Relaxed structures from a DFT study of one Ta atom on free-standing monolayer 1H-MoS2 with one Mo vacancy

They can include metastable forms and reference structures, such as a clean host or a free molecule. Learned potentials proposed many of the starting structures, and made any amorphous part.

A slab (Mo26S54Ta, net moment 3 μB), relaxed in r2SCAN+rVV10:
81
Lattice="14.2758 8.2421 0 -14.2758 8.2421 0 0 0 17" pbc="T T F"
S -3.179 1.835 6.946
S 3.177 1.835 6.946
S -0.001 1.877 6.931
S -7.922 4.573 6.942
S -4.756 4.581 6.944
S -1.591 4.596 6.945
S 1.589 4.596 6.945
S 4.754 4.581 6.944
S 7.919 4.573 6.942
S -9.499 7.322 6.944
S -6.338 7.322 6.941
S -3.173 7.332 6.941
S -0.001 7.336 6.944
S 3.171 7.332 6.941
S 6.336 7.322 6.941
S 9.497 7.322 6.944
S 12.653 7.304 6.943
S -7.932 10.07 6.944
S -4.766 10.069 6.943
S -1.588 10.074 6.944
S 1.586 10.074 6.944
S 4.764 10.069 6.943
S 7.93 10.07 6.944
S -3.196 12.804 6.943
S 3.194 12.804 6.943
S 1.62 15.546 6.943
S -0.001 12.822 6.952
Ta -0.001 0.028 8.5
Mo -4.76 2.749 8.5
Mo 4.758 2.749 8.5
Mo -1.605 2.768 8.5
Mo 1.603 2.768 8.5
Mo -9.504 5.49 8.5
Mo -6.341 5.492 8.5
Mo -3.173 5.506 8.5
Mo -0.001 5.508 8.5
Mo 3.171 5.506 8.5
Mo 6.339 5.492 8.5
Mo 9.501 5.49 8.5
Mo -11.082 8.239 8.5
Mo -7.918 8.236 8.5
Mo -4.759 8.241 8.5
Mo -1.589 8.247 8.5
Mo 1.587 8.247 8.5
Mo 4.757 8.241 8.5
Mo 7.915 8.236 8.5
Mo 11.079 8.239 8.5
Mo -6.352 10.985 8.5
Mo -3.18 10.979 8.5
Mo -0.001 10.993 8.5
Mo 3.178 10.979 8.5
Mo 6.349 10.985 8.5
Mo -1.621 13.709 8.5
Mo 1.619 13.709 8.5
S -0.001 12.822 10.047
S -3.179 1.835 10.054
S 3.177 1.835 10.054
S -0.001 1.877 10.069
S -7.922 4.573 10.057
S -4.757 4.581 10.056
S -1.591 4.596 10.055
S 1.589 4.596 10.055
S 4.754 4.58 10.056
S 7.919 4.573 10.058
S -9.499 7.322 10.055
S -6.338 7.322 10.059
S -3.173 7.333 10.059
S -0.001 7.336 10.056
S 3.171 7.332 10.059
S 6.336 7.322 10.059
S 9.497 7.322 10.056
S 12.653 7.304 10.057
S -7.932 10.07 10.056
S -4.766 10.069 10.057
S -1.588 10.074 10.056
S 1.586 10.075 10.056
S 4.764 10.069 10.057
S 7.93 10.07 10.056
S -3.196 12.804 10.057
S 3.194 12.804 10.057
S 1.62 15.546 10.057
